Relaxed structures from a DFT study of the etch step (*O)2SiF2 + HF(g) → (*O)SiF3 + *OH (HF breaking the Si-O back bond; once the site has reacted with 1 HF) on amorphous SiO2 with 4.1 OH per nm²

They can include metastable forms and reference structures, such as a clean host or a free molecule. Learned potentials proposed many of the starting structures, and made any amorphous part.

A slab (F3H13O59Si29), relaxed in r2SCAN+rVV10 with the first 34 atoms held:
104
Lattice="12.0481 0 0 -0.1842 12.0409 0 0 0 25" pbc="T T F"
H 6.495 8.504 6
H 1.397 2.37 6.221
H 5.891 4.253 6.189
H 11.44 11.547 6.235
O 0.269 11.591 6.618
O 0.771 2.226 6.933
O 8.161 3.645 7.092
H 10.633 4.226 7.212
Si 6.606 3.958 7.436
Si 6.571 8.685 7.449
Si 0.771 0.764 7.654
O 7.192 10.182 7.744
H 2.94 4.14 7.884
Si 9.444 3.98 8.027
O 5.941 2.668 8.148
O 7.549 7.546 8.092
O 5.076 8.57 8.086
O 2.237 0.405 8.21
O 6.488 5.182 8.481
O 9.145 0.083 8.704
O 11.695 0.874 8.784
O 9.067 5.368 8.81
O 3.884 10.753 8.875
O 9.703 2.679 8.951
Si 7.654 6.183 8.968
Si 7.948 10.878 9.001
Si 3.326 0.06 9.347
Si 10.2 1.178 9.301
Si 4.285 9.267 9.312
O 8.806 9.659 9.647
O 2.968 8.441 9.835
O 6.863 11.426 10.101
O 5.329 9.28 10.562
O 2.308 11.819 10.685
Si 2.946 4.258 9.352
O 2.945 5.857 9.501
Si 5.348 2.517 9.646
O 4.477 1.15 9.659
O 4.325 3.709 9.997
O 1.725 3.54 10.176
O 7.354 6.473 10.524
Si 2.855 7.02 10.588
O 6.602 2.636 10.652
O 10.269 1.039 10.906
Si 9.268 9.529 11.196
O 1.443 6.818 11.354
O 10.814 9.914 11.392
O 4.166 7.028 11.558
Si 1.298 3.242 11.728
Si 7.152 11.562 11.707
O 11.734 3.059 11.795
O 9.004 8.056 11.771
O 9.05 3.146 11.897
Si 4.989 8.393 11.91
Si 10.378 2.21 12.029
Si 7.513 2.571 11.993
Si 7.694 7.117 11.955
O 8.373 10.56 12.074
Si 2.067 0.268 12.156
O 7.769 0.981 12.181
O 2.046 1.889 12.257
O 0.375 11.777 12.35
O 6.435 7.999 12.5
O 1.725 4.539 12.622
Si 11.643 10.408 12.68
Si 1.226 6.076 12.785
O 5.968 11.176 12.751
O 4.02 9.228 12.895
O 8.033 6.028 13.074
O 0.585 9.209 13.086
O 6.709 3.241 13.199
O 2.806 11.592 13.283
O 11.752 6.108 13.356
O 10.425 1.493 13.484
O 2.045 7.046 13.821
H 7.215 3.66 13.918
O 10.646 10.853 13.9
Si 3.433 10.267 13.985
H 7.934 9.775 14.224
Si 1.279 8.402 14.326
Si 6.122 11.038 14.374
Si 10.663 0.302 14.526
Si 8.296 6.147 14.674
O 7.143 9.826 14.775
Si 11.296 6.523 14.888
O 9.726 6.886 14.901
O 2.348 9.472 14.913
O 4.65 10.728 14.947
F 0.811 3.11 15.024
O 6.855 0.363 15.056
O 8.282 4.578 15.102
H 0.526 2.211 15.186
O -0.007 0.734 15.321
O 0.085 7.889 15.294
H 7.061 7.902 15.365
O 7.148 6.944 15.469
O 9.458 0.226 15.591
H 0.004 4.54 15.658
O 11.582 5.341 15.937
H 0.316 0.18 16.036
H 8.324 4.3 16.019
Si 8.011 0.646 16.13
F 8 2.179 16.487
F 7.557 11.911 17.465

A slab (F3H13O59Si29), relaxed in r2SCAN+rVV10 with the first 34 atoms held:
104
Lattice="12.0481 0 0 -0.1842 12.0409 0 0 0 25" pbc="T T F"
H 6.495 8.504 6
H 1.397 2.37 6.221
H 5.891 4.253 6.189
H 11.44 11.547 6.235
O 0.269 11.591 6.618
O 0.771 2.226 6.933
O 8.161 3.645 7.092
H 10.633 4.226 7.212
Si 6.606 3.958 7.436
Si 6.571 8.685 7.449
Si 0.771 0.764 7.654
O 7.192 10.182 7.744
H 2.94 4.14 7.884
Si 9.444 3.98 8.027
O 5.941 2.668 8.148
O 7.549 7.546 8.092
O 5.076 8.57 8.086
O 2.237 0.405 8.21
O 6.488 5.182 8.481
O 9.145 0.083 8.704
O 11.695 0.874 8.784
O 9.067 5.368 8.81
O 3.884 10.753 8.875
O 9.703 2.679 8.951
Si 7.654 6.183 8.968
Si 7.948 10.878 9.001
Si 3.326 0.06 9.347
Si 10.2 1.178 9.301
Si 4.285 9.267 9.312
O 8.806 9.659 9.647
O 2.968 8.441 9.835
O 6.863 11.426 10.101
O 5.329 9.28 10.562
O 2.308 11.819 10.685
Si 2.95 4.27 9.351
O 2.97 5.868 9.492
Si 5.347 2.516 9.645
O 4.478 1.149 9.659
O 4.32 3.704 9.999
O 1.719 3.579 10.187
O 7.362 6.476 10.526
O 6.603 2.639 10.646
Si 2.862 7.02 10.59
O 10.264 1.036 10.905
Si 9.272 9.536 11.195
O 1.453 6.788 11.354
O 10.818 9.926 11.382
O 4.168 7.033 11.566
Si 1.29 3.253 11.729
Si 7.154 11.564 11.707
O 11.729 3.052 11.797
O 9.01 8.064 11.775
O 9.047 3.146 11.895
Si 4.994 8.398 11.913
Si 10.369 2.204 12.029
Si 7.509 2.573 11.989
Si 7.703 7.12 11.958
O 8.382 10.569 12.074
Si 2.071 0.283 12.152
O 7.764 0.985 12.179
O 2.054 1.905 12.247
O 0.374 11.803 12.339
O 6.44 7.998 12.501
O 1.689 4.526 12.671
Si 11.661 10.422 12.66
Si 1.215 6.079 12.801
O 5.974 11.171 12.752
O 4.025 9.238 12.894
O 0.629 9.234 13.036
O 8.051 6.031 13.075
O 6.698 3.247 13.188
O 2.812 11.611 13.278
O 11.737 6.142 13.358
O 10.411 1.484 13.48
O 2.038 7.062 13.823
H 7.205 3.652 13.915
O 10.682 10.848 13.901
Si 3.439 10.284 13.979
H 7.936 9.773 14.242
Si 1.285 8.434 14.301
Si 6.126 11.04 14.377
Si 10.666 0.294 14.522
Si 8.303 6.112 14.679
O 7.137 9.821 14.782
Si 11.329 6.561 14.907
O 9.74 6.814 14.948
O 2.349 9.498 14.904
O 4.651 10.74 14.946
O 6.857 0.367 15.055
O 8.279 4.535 15.08
O 12.018 0.764 15.346
O 0.064 7.968 15.255
H 7.062 7.864 15.377
O 7.153 6.907 15.474
O 9.449 0.201 15.571
H 0.381 0.129 15.94
H 11.615 2.162 16.044
H 8.304 4.223 15.987
H 11.562 4.575 16.033
O 11.853 5.497 15.98
Si 8.017 0.64 16.128
F 11.152 2.922 16.393
F 8.006 2.172 16.488
F 7.562 11.902 17.461

A slab (F3H13O59Si29), relaxed in r2SCAN+rVV10 with the first 34 atoms held:
104
Lattice="12.0481 0 0 -0.1842 12.0409 0 0 0 25" pbc="T T F"
H 6.495 8.504 6
H 1.397 2.37 6.221
H 5.891 4.253 6.189
H 11.44 11.547 6.235
O 0.269 11.591 6.618
O 0.771 2.226 6.933
O 8.161 3.645 7.092
H 10.633 4.226 7.212
Si 6.606 3.958 7.436
Si 6.571 8.685 7.449
Si 0.771 0.764 7.654
O 7.192 10.182 7.744
H 2.94 4.14 7.884
Si 9.444 3.98 8.027
O 5.941 2.668 8.148
O 7.549 7.546 8.092
O 5.076 8.57 8.086
O 2.237 0.405 8.21
O 6.488 5.182 8.481
O 9.145 0.083 8.704
O 11.695 0.874 8.784
O 9.067 5.368 8.81
O 3.884 10.753 8.875
O 9.703 2.679 8.951
Si 7.654 6.183 8.968
Si 7.948 10.878 9.001
Si 3.326 0.06 9.347
Si 10.2 1.178 9.301
Si 4.285 9.267 9.312
O 8.806 9.659 9.647
O 2.968 8.441 9.835
O 6.863 11.426 10.101
O 5.329 9.28 10.562
O 2.308 11.819 10.685
Si 2.948 4.267 9.351
O 2.966 5.866 9.492
Si 5.343 2.516 9.644
O 4.481 1.149 9.65
O 4.321 3.707 9.999
O 1.719 3.576 10.185
O 7.351 6.472 10.524
O 6.601 2.662 10.649
Si 2.863 7.02 10.586
O 10.257 1.037 10.905
Si 9.275 9.53 11.194
O 1.449 6.797 11.348
O 10.824 9.89 11.388
O 4.166 7.032 11.565
Si 1.281 3.241 11.724
Si 7.152 11.55 11.708
O 11.717 3.07 11.778
O 9 8.057 11.771
O 9.052 3.145 11.899
Si 4.988 8.402 11.915
Si 10.38 2.197 12.037
Si 7.53 2.561 11.966
Si 7.69 7.124 11.951
O 8.392 10.573 12.066
Si 2.056 0.268 12.156
O 7.746 0.979 12.178
O 2.011 1.888 12.245
O 0.358 11.777 12.312
O 6.433 7.998 12.503
O 1.682 4.522 12.665
Si 11.642 10.412 12.676
Si 1.209 6.074 12.781
O 5.985 11.135 12.752
O 4.02 9.226 12.906
O 8.028 6.027 13.067
O 0.593 9.214 13.088
O 6.736 3.238 13.204
O 11.731 6.136 13.344
O 2.755 11.559 13.287
F 4.727 1.699 13.353
O 10.419 1.488 13.485
H 5.41 2.354 13.456
O 2.03 7.032 13.829
H 7.253 3.665 13.922
O 10.648 10.856 13.892
Si 3.428 10.271 13.993
Si 1.282 8.407 14.323
H 7.963 9.817 14.334
Si 6.12 11.048 14.378
Si 10.726 0.313 14.544
Si 8.266 6.134 14.669
O 7.121 9.822 14.808
Si 11.288 6.535 14.88
O 9.711 6.825 14.937
O 2.362 9.451 14.927
O 4.645 10.747 14.947
O 6.895 0.367 15.039
O 8.204 4.558 15.077
O 0.055 0.732 15.287
O 0.084 7.888 15.294
H 7.038 7.907 15.338
O 7.127 6.95 15.453
O 9.5 0.228 15.599
O 11.559 5.324 15.919
H 0.409 0.159 15.969
H 8.291 4.237 15.977
H 0.399 4.986 16.045
Si 8.051 0.642 16.118
F 8.021 2.18 16.471
F 7.574 11.918 17.456

A slab (F3H13O59Si29), relaxed in r2SCAN+rVV10 with the first 34 atoms held:
104
Lattice="12.0481 0 0 -0.1842 12.0409 0 0 0 25" pbc="T T F"
H 6.495 8.504 6
H 1.397 2.37 6.221
H 5.891 4.253 6.189
H 11.44 11.547 6.235
O 0.269 11.591 6.618
O 0.771 2.226 6.933
O 8.161 3.645 7.092
H 10.633 4.226 7.212
Si 6.606 3.958 7.436
Si 6.571 8.685 7.449
Si 0.771 0.764 7.654
O 7.192 10.182 7.744
H 2.94 4.14 7.884
Si 9.444 3.98 8.027
O 5.941 2.668 8.148
O 7.549 7.546 8.092
O 5.076 8.57 8.086
O 2.237 0.405 8.21
O 6.488 5.182 8.481
O 9.145 0.083 8.704
O 11.695 0.874 8.784
O 9.067 5.368 8.81
O 3.884 10.753 8.875
O 9.703 2.679 8.951
Si 7.654 6.183 8.968
Si 7.948 10.878 9.001
Si 3.326 0.06 9.347
Si 10.2 1.178 9.301
Si 4.285 9.267 9.312
O 8.806 9.659 9.647
O 2.968 8.441 9.835
O 6.863 11.426 10.101
O 5.329 9.28 10.562
O 2.308 11.819 10.685
Si 2.949 4.267 9.351
O 2.967 5.866 9.491
Si 5.343 2.516 9.644
O 4.481 1.149 9.651
O 4.321 3.707 9.999
O 1.721 3.576 10.184
O 7.35 6.471 10.524
Si 2.864 7.02 10.586
O 6.599 2.66 10.651
O 10.259 1.038 10.905
Si 9.274 9.529 11.194
O 1.449 6.796 11.347
O 10.821 9.894 11.39
O 4.166 7.032 11.565
Si 1.283 3.242 11.724
Si 7.151 11.55 11.708
O 11.718 3.071 11.778
O 9.002 8.055 11.769
O 9.052 3.146 11.897
Si 4.988 8.402 11.916
Si 10.381 2.199 12.036
Si 7.531 2.56 11.966
Si 7.691 7.123 11.95
O 8.387 10.568 12.068
Si 2.057 0.267 12.157
O 7.752 0.978 12.176
O 2.013 1.888 12.244
O 0.358 11.778 12.315
O 6.434 7.999 12.502
O 1.684 4.522 12.664
Si 11.639 10.415 12.679
Si 1.21 6.074 12.781
O 5.981 11.144 12.751
O 4.021 9.226 12.907
O 8.028 6.027 13.067
O 0.586 9.214 13.093
O 6.738 3.235 13.206
O 11.732 6.134 13.345
O 2.758 11.558 13.285
F 4.718 1.71 13.415
O 10.421 1.492 13.485
H 5.412 2.357 13.488
O 2.03 7.034 13.827
H 7.255 3.665 13.923
O 10.643 10.862 13.892
Si 3.429 10.271 13.994
Si 1.281 8.407 14.325
H 7.961 9.821 14.323
Si 6.118 11.052 14.378
Si 10.724 0.318 14.546
Si 8.266 6.135 14.67
O 7.122 9.826 14.802
Si 11.289 6.532 14.88
O 9.712 6.823 14.938
O 2.362 9.45 14.927
O 4.645 10.746 14.949
O 6.894 0.369 15.041
O 8.201 4.56 15.078
O 0.053 0.733 15.29
O 0.086 7.883 15.297
H 7.04 7.912 15.334
O 7.128 6.955 15.453
O 9.498 0.234 15.601
O 11.557 5.317 15.916
H 0.384 0.179 15.999
H 8.289 4.238 15.978
H 0.396 4.975 16.039
Si 8.048 0.646 16.121
F 8.017 2.184 16.473
F 7.575 11.923 17.459

A slab (F3H13O59Si29), relaxed in r2SCAN+rVV10 with the first 34 atoms held:
104
Lattice="12.0481 0 0 -0.1842 12.0409 0 0 0 25" pbc="T T F"
H 6.495 8.504 6
H 1.397 2.37 6.221
H 5.891 4.253 6.189
H 11.44 11.547 6.236
O 0.269 11.59 6.618
O 0.771 2.226 6.933
O 8.161 3.645 7.092
H 10.634 4.226 7.212
Si 6.606 3.958 7.436
Si 6.571 8.685 7.449
Si 0.771 0.764 7.654
O 7.192 10.182 7.744
H 2.94 4.14 7.884
Si 9.444 3.98 8.027
O 5.941 2.668 8.148
O 7.549 7.546 8.092
O 5.076 8.57 8.086
O 2.237 0.405 8.21
O 6.488 5.182 8.481
O 9.145 0.083 8.704
O 11.695 0.874 8.784
O 9.067 5.368 8.81
O 3.884 10.753 8.875
O 9.703 2.679 8.951
Si 7.654 6.183 8.968
Si 7.948 10.878 9
Si 3.326 0.06 9.346
Si 10.2 1.178 9.301
Si 4.285 9.267 9.312
O 8.806 9.659 9.647
O 2.968 8.441 9.835
O 6.863 11.426 10.101
O 5.329 9.28 10.562
O 2.308 11.819 10.685
Si 2.944 4.269 9.351
O 2.969 5.867 9.496
Si 5.346 2.52 9.65
O 4.481 1.15 9.66
O 4.314 3.704 9.998
O 1.714 3.58 10.188
O 7.344 6.471 10.524
Si 2.87 7.022 10.591
O 6.578 2.673 10.69
O 10.268 1.044 10.905
Si 9.271 9.522 11.195
O 1.458 6.796 11.354
O 10.82 9.898 11.384
O 4.173 7.037 11.569
Si 1.282 3.247 11.729
Si 7.149 11.527 11.709
O 11.721 3.062 11.801
O 9.015 8.038 11.752
O 9.042 3.145 11.912
Si 7.689 7.131 11.949
Si 4.992 8.411 11.92
Si 10.372 2.198 12.043
Si 7.524 2.538 12
O 7.777 0.957 12.143
O 8.38 10.549 12.064
Si 2.058 0.273 12.152
O 2.04 1.897 12.245
O 0.366 11.78 12.322
O 6.441 8.02 12.503
O 1.691 4.524 12.67
Si 11.647 10.407 12.667
Si 1.219 6.078 12.79
O 5.958 11.174 12.751
O 4.011 9.237 12.896
O 8.007 6.036 13.076
O 0.606 9.212 13.065
O 6.755 3.061 13.322
O 2.798 11.605 13.278
O 11.742 6.14 13.352
O 10.411 1.478 13.489
O 2.042 7.041 13.833
H 7.225 3.649 13.947
O 10.67 10.851 13.896
Si 3.445 10.29 13.986
Si 1.293 8.421 14.313
H 6.581 1.449 14.399
Si 6.101 11.229 14.399
Si 10.755 0.308 14.536
Si 8.243 6.212 14.677
O 6.713 0.648 14.933
Si 11.298 6.552 14.883
O 9.723 6.83 14.93
O 2.36 9.482 14.91
O 7.169 10.125 14.948
O 4.646 10.772 14.941
H 8.088 10.417 14.975
O 8.088 4.665 15.158
O 0.078 0.761 15.271
O 0.094 7.909 15.287
H 7.137 8.1 15.265
O 7.155 7.141 15.406
O 9.528 0.17 15.603
O 11.579 5.353 15.936
H 0.417 0.237 15.999
H 8.267 4.365 16.051
H 0.432 5.135 16.18
F 8.371 2.298 16.669
Si 8.911 0.842 16.914
F 7.605 11.988 17.526
F 10.041 0.98 17.998
